Relaxed surfaces of Fe2Mn3Ge3 (P63/mcm)

Miller indices refer to the conventional cell with roughly a = 7.2 Å, c = 5.0 Å. A slab's termination, or an adsorbate's site, needn't be the most stable one. Unless it was free, the lattice is the bulk crystal's, which may come from another functional.

A (0001) slab (12 Fe, 18 Ge and 18 Mn atoms, net moment 92 μB), relaxed in r2SCAN:
48
Lattice="7.1828 0 0 -3.5914 6.2205 0 0 0 28.9642" pbc="T T F"
Fe 0 4.147 7.331
Ge 2.809 0.066 8.085
Ge 5.721 2.4 8.085
Ge 2.244 3.754 8.085
Mn 0.891 1.627 8.458
Mn -2.628 4.635 8.458
Mn 1.737 6.179 8.458
Fe 3.591 2.073 9.471
Fe 0 4.147 9.654
Ge 4.334 0.01 10.808
Mn -0.873 1.531 10.767
Ge 1.433 2.462 10.808
Ge 5.007 3.749 10.808
Mn 2.702 4.698 10.767
Mn -1.829 6.211 10.767
Fe 3.591 2.073 11.996
Fe 0 4.147 12.093
Ge 2.832 0.001 13.254
Mn 5.439 0.001 13.251
Mn 0.873 1.509 13.251
Ge 5.766 2.452 13.254
Ge 2.176 3.767 13.254
Mn 4.462 4.71 13.251
Fe 3.591 2.073 14.452
Fe 0 4.147 14.513
Mn -0.871 1.511 15.713
Ge 1.415 2.453 15.71
Ge -2.175 3.769 15.71
Mn 2.719 4.711 15.713
Mn -1.848 6.219 15.713
Ge 0.76 6.219 15.71
Fe 3.591 2.073 16.872
Fe 0 4.147 16.968
Mn 5.42 0.009 18.197
Mn 0.889 1.522 18.197
Ge -1.416 2.472 18.156
Ge 2.159 3.759 18.156
Mn 4.465 4.689 18.197
Ge -0.743 6.211 18.156
Fe 3.591 2.073 19.31
Fe 0 4.147 19.493
Mn 1.854 0.042 20.506
Mn 6.22 1.585 20.506
Mn 2.7 4.594 20.506
Ge 1.347 2.466 20.879
Ge -2.129 3.821 20.879
Ge 0.782 6.154 20.879
Fe 3.591 2.073 21.634

A (0001) slab (12 Fe, 18 Ge and 18 Mn atoms, net moment 91.7 μB), relaxed in r2SCAN with the first 16 atoms held:
48
Lattice="7.1828 0 0 -3.5914 6.2205 0 0 0 27.7406" pbc="T T F"
Fe 3.591 2.073 12.035
Fe 0 4.147 12.035
Ge 2.829 0 13.258
Mn 5.436 0 13.258
Mn 0.874 1.513 13.258
Ge -1.415 2.45 13.258
Ge 2.177 3.77 13.258
Mn -2.718 4.707 13.258
Fe 3.591 2.073 14.482
Fe 0 4.147 14.482
Mn 1.747 0 15.706
Ge 4.353 0 15.706
Mn -0.874 1.513 15.706
Ge 1.415 2.45 15.706
Ge -2.177 3.77 15.706
Mn 2.718 4.707 15.706
Fe 3.591 2.073 7.257
Fe 0 4.147 7.257
Ge 2.665 0 7.932
Ge -1.333 2.308 7.932
Ge 2.259 3.912 7.932
Mn 5.182 0 8.423
Mn 1 1.733 8.423
Mn -2.591 4.488 8.423
Fe 3.591 2.073 9.587
Fe 0 4.147 9.587
Mn 1.772 0 10.69
Mn -0.886 1.535 10.69
Mn 2.705 4.686 10.69
Ge 4.342 0 10.815
Ge 1.42 2.46 10.815
Ge -2.171 3.76 10.815
Fe 3.591 2.073 16.951
Fe 0 4.147 16.951
Ge 2.849 0 18.159
Mn 5.42 0 18.152
Mn 0.881 1.526 18.152
Ge -1.425 2.467 18.159
Ge 2.167 3.753 18.159
Mn -2.71 4.694 18.152
Fe 3.591 2.073 19.454
Fe 0 4.147 19.454
Mn 1.795 0 20.483
Mn -0.897 1.554 20.483
Mn 2.694 4.666 20.483
Ge 4.339 0 20.746
Ge 1.422 2.463 20.746
Ge -2.169 3.757 20.746

A (10-10) slab (8 Fe, 12 Ge and 12 Mn atoms, net moment 61.9 μB), relaxed in r2SCAN:
32
Lattice="4.8947 0 0 0 7.1828 0 0 0 25.4011" pbc="T T F"
Ge 3.671 1.569 6.92
Ge 1.224 5.614 6.92
Fe 0 3.591 7.631
Fe 2.447 3.591 7.631
Mn 1.224 0.886 7.846
Mn 3.671 6.297 7.846
Mn 3.671 1.742 9.539
Mn 1.224 5.441 9.539
Ge 1.224 2.763 9.586
Ge 3.671 4.42 9.586
Mn 1.224 0.858 11.135
Mn 3.671 6.325 11.135
Fe 0 3.591 11.67
Fe 2.447 3.591 11.67
Ge 3.671 1.427 12.017
Ge 1.224 5.755 12.017
Ge 1.224 2.164 13.384
Ge 3.671 5.019 13.384
Fe 0 0 13.731
Fe 2.447 0 13.731
Mn 3.671 2.734 14.266
Mn 1.224 4.449 14.266
Ge 3.671 0.829 15.815
Ge 1.224 6.354 15.815
Mn 1.224 1.85 15.862
Mn 3.671 5.333 15.862
Mn 3.671 2.706 17.555
Mn 1.224 4.477 17.555
Fe 0 0 17.77
Fe 2.447 0 17.77
Ge 1.224 2.023 18.481
Ge 3.671 5.16 18.481

A (10-12) slab (20 Fe, 30 Ge and 30 Mn atoms, net moment 155.2 μB), relaxed in r2SCAN:
80
Lattice="7.1828 0 0 0 13.3692 0 0 0 25.184" pbc="T T F"
Ge 1.468 0.932 7.074
Ge 2.124 7.617 7.074
Fe 0.024 2.887 7.739
Ge 6.401 5.22 7.682
Mn 4.33 6.646 7.686
Fe 3.567 9.572 7.739
Ge 4.373 11.904 7.682
Mn 6.444 13.33 7.686
Mn 1.71 5.37 8.138
Mn 1.881 12.055 8.138
Fe 3.611 0.834 8.433
Fe 7.163 7.519 8.433
Ge 2.292 2.979 8.574
Ge 1.3 9.663 8.574
Mn 4.555 3.918 8.74
Mn 6.219 10.603 8.74
Ge 5.744 1.771 9.287
Ge 5.031 8.456 9.287
Mn 0.914 1.038 9.79
Mn 2.678 7.723 9.79
Fe 0.017 3.843 9.919
Fe 3.575 10.528 9.919
Mn 5.413 6.206 10.297
Mn 5.361 12.89 10.297
Ge 0.781 6.222 10.366
Ge 2.81 12.906 10.366
Fe 3.593 1.942 10.633
Fe 7.182 8.627 10.633
Mn 2.762 4.834 10.854
Mn 0.829 11.518 10.854
Ge 5.036 3.958 11.261
Ge 5.738 10.643 11.261
Ge 1.432 2.752 11.675
Ge 2.16 9.436 11.675
Mn 6.315 1.826 11.979
Mn 4.459 8.511 11.979
Fe 0.009 4.756 12.238
Fe 3.582 11.44 12.238
Mn 1.723 0.448 12.592
Ge 4.338 0.448 12.592
Mn 1.868 7.133 12.592
Ge 6.437 7.133 12.592
Fe 3.582 2.825 12.946
Fe 0.009 9.51 12.946
Mn 4.459 5.754 13.205
Mn 6.315 12.439 13.205
Ge 2.16 4.829 13.509
Ge 1.432 11.514 13.509
Ge 5.738 3.622 13.923
Ge 5.036 10.307 13.923
Mn 0.829 2.747 14.33
Mn 2.762 9.431 14.33
Fe 7.182 5.638 14.551
Fe 3.593 12.323 14.551
Ge 2.81 1.359 14.818
Ge 0.781 8.044 14.818
Mn 5.361 1.375 14.887
Mn 5.413 8.06 14.887
Fe 3.575 3.737 15.265
Fe 0.017 10.422 15.265
Mn 2.678 6.542 15.394
Mn 0.914 13.227 15.394
Ge 5.031 5.81 15.897
Ge 5.744 12.494 15.897
Mn 6.219 3.662 16.444
Mn 4.555 10.347 16.444
Ge 1.3 4.602 16.61
Ge 2.292 11.286 16.61
Fe 3.611 0.062 16.751
Fe 7.163 6.746 16.751
Mn 1.881 2.21 17.046
Mn 1.71 8.895 17.046
Fe 3.567 4.694 17.445
Fe 0.024 11.378 17.445
Mn 6.444 0.935 17.498
Ge 4.373 2.361 17.502
Mn 4.33 7.619 17.498
Ge 6.401 9.045 17.502
Ge 2.124 6.648 18.11
Ge 1.468 13.333 18.11

A (11-22) slab (24 Fe, 36 Ge and 36 Mn atoms, net moment 186.1 μB), relaxed in r2SCAN:
96
Lattice="8.692 0 0 0 12.4409 0 0 0 25.5564" pbc="T T F"
Ge 0.298 0 7.013
Ge 8.325 3.749 7.334
Ge 8.325 8.692 7.334
Mn 4.677 1.504 7.385
Mn 4.677 10.937 7.385
Ge 3.398 3.713 7.613
Ge 3.398 8.728 7.613
Fe 1.468 2.151 7.75
Fe 1.468 10.29 7.75
Fe 5.907 4.024 7.803
Mn 8.137 6.22 7.813
Fe 5.907 8.417 7.803
Ge 2.762 0 7.904
Mn 3.559 6.22 7.927
Mn 7.39 1.503 8.265
Mn 7.39 10.938 8.265
Ge 5.904 6.22 8.946
Mn 1.52 4.622 9.086
Mn 1.52 7.819 9.086
Ge 5.496 2.444 9.6
Ge 5.496 9.997 9.6
Mn 0.777 0 9.729
Fe 2.964 2.062 9.682
Fe 2.964 10.379 9.682
Mn 5.211 0 9.776
Fe 7.307 4.212 9.76
Fe 7.307 8.229 9.76
Ge 0.445 2.466 9.965
Ge 0.445 9.975 9.965
Mn 4.345 4.671 10.201
Mn 4.345 7.77 10.201
Ge 0.039 6.22 10.338
Ge 3.012 0 11.106
Mn 7.304 1.494 11.315
Mn 7.304 10.947 11.315
Ge 2.474 3.759 11.517
Ge 2.474 8.682 11.517
Mn 6.475 6.22 11.661
Fe 4.312 2.059 11.772
Fe 0.001 4.131 11.795
Mn 2.274 6.22 11.755
Fe 0.001 8.31 11.795
Fe 4.312 10.382 11.772
Ge 6.186 3.774 11.96
Ge 6.186 8.667 11.96
Mn 1.424 1.502 12.286
Mn 1.424 10.939 12.286
Ge 5.649 0 12.389
Ge 0.075 6.22 13.168
Mn 4.301 4.719 13.27
Mn 4.301 7.722 13.27
Ge 8.23 2.446 13.597
Ge 8.23 9.995 13.597
Mn 3.45 0 13.802
Fe 5.723 2.09 13.762
Fe 1.412 4.162 13.784
Fe 1.412 8.279 13.784
Fe 5.723 10.351 13.762
Mn 7.941 0 13.896
Ge 3.25 2.461 14.039
Ge 3.25 9.98 14.039
Mn 7.112 4.727 14.241
Mn 7.112 7.714 14.241
Ge 2.712 6.22 14.45
Ge 5.685 0 15.218
Mn 1.38 1.549 15.356
Mn 1.38 10.892 15.356
Ge 5.279 3.754 15.591
Ge 5.279 8.687 15.591
Fe 7.109 2.009 15.797
Mn 0.514 6.22 15.78
Mn 4.947 6.22 15.827
Fe 7.109 10.432 15.797
Fe 2.76 4.158 15.874
Fe 2.76 8.283 15.874
Ge 0.228 3.777 15.957
Ge 0.228 8.664 15.957
Mn 4.204 1.599 16.471
Mn 4.204 10.842 16.471
Ge 8.512 0 16.611
Mn 7.026 4.717 17.291
Mn 7.026 7.724 17.291
Mn 2.165 0 17.629
Mn 6.279 0 17.744
Ge 2.962 6.22 17.652
Fe 8.509 2.196 17.754
Fe 4.256 4.07 17.807
Fe 4.256 8.371 17.807
Fe 8.509 10.245 17.754
Ge 2.326 2.507 17.943
Ge 2.326 9.934 17.943
Ge 6.091 2.472 18.222
Mn 1.047 4.716 18.172
Mn 1.047 7.725 18.172
Ge 6.091 9.969 18.222
Ge 5.426 6.22 18.543
